Relaxed structures: Fm-3m BaF2(110) on P42/mnm TiO2(110)

3 cells of BaF2(110) on 4 of TiO2(110), with [001] along [001]; the film is strained by −0.6% and −3.9% in the plane and +2.2% along its normal. The learned potential PET-MAD placed the film on the substrate, for up to three pairs of terminations. DFT then relaxed up to 6 Å on each side of the interface, with the rest of the substrate held and the rest of the film rigid, and the same atoms of each slab alone.

The strained slab of Fm-3m BaF2(110) alone (27 Ba and 54 F atoms), relaxed in r2SCAN+rVV10:
81
Lattice="5.9148 0 0 0 12.9754 0 0 0 32" pbc="T T F"
F 2.603 0.182 7.143
F 5.445 0.183 7.139
F 2.603 4.508 7.142
F 5.445 4.508 7.14
F 2.603 8.832 7.142
F 5.446 8.833 7.14
Ba 4.024 2.345 7.195
Ba 4.024 6.67 7.195
Ba 4.024 10.995 7.195
Ba 1.066 0.184 9.264
F 2.579 2.346 9.317
F 5.468 2.346 9.317
Ba 1.066 4.509 9.265
F 2.579 6.671 9.318
F 5.468 6.671 9.317
Ba 1.066 8.834 9.265
F 2.579 10.996 9.317
F 5.468 10.997 9.317
F 2.521 0.186 11.539
F 5.526 0.186 11.539
F 2.52 4.511 11.539
F 5.525 4.511 11.539
F 2.521 8.836 11.539
F 5.526 8.836 11.538
Ba 4.023 2.348 11.56
Ba 4.022 6.673 11.56
Ba 4.023 10.999 11.56
Ba 1.065 0.188 13.776
F 5.479 2.35 13.776
F 2.565 2.352 13.777
Ba 1.065 4.513 13.776
F 2.565 6.677 13.777
F 5.479 6.675 13.776
Ba 1.065 8.838 13.776
F 2.565 11.002 13.777
F 5.479 11 13.776
F 2.522 0.187 16.002
F 5.522 0.189 16.002
Ba 4.022 2.351 16.002
F 2.522 4.512 16.002
F 5.522 4.514 16.002
Ba 4.022 6.676 16.002
F 2.522 8.837 16.002
F 5.522 8.839 16.002
Ba 4.022 11.001 16.002
Ba 1.065 0.188 18.227
F 5.479 2.35 18.227
F 2.565 2.352 18.227
Ba 1.065 4.513 18.227
F 2.565 6.677 18.227
F 5.479 6.675 18.227
Ba 1.065 8.838 18.227
F 2.565 11.002 18.227
F 5.479 11 18.227
Ba 4.023 2.349 20.445
Ba 4.023 6.674 20.445
Ba 4.023 10.999 20.445
F 2.521 0.186 20.47
F 5.528 0.186 20.471
F 2.521 4.511 20.47
F 5.528 4.511 20.471
F 2.521 8.836 20.47
F 5.528 8.836 20.471
Ba 1.066 0.184 22.745
F 2.577 2.347 22.688
F 5.469 2.347 22.687
Ba 1.066 4.509 22.745
F 2.577 6.672 22.688
F 5.469 6.672 22.687
Ba 1.066 8.834 22.745
F 2.577 10.997 22.688
F 5.469 10.997 22.687
Ba 4.023 2.343 24.801
Ba 4.023 6.668 24.801
Ba 4.023 10.993 24.801
F 2.613 0.18 24.872
F 5.435 0.181 24.872
F 2.613 4.505 24.872
F 5.435 4.506 24.872
F 2.613 8.83 24.872
F 5.435 8.831 24.872
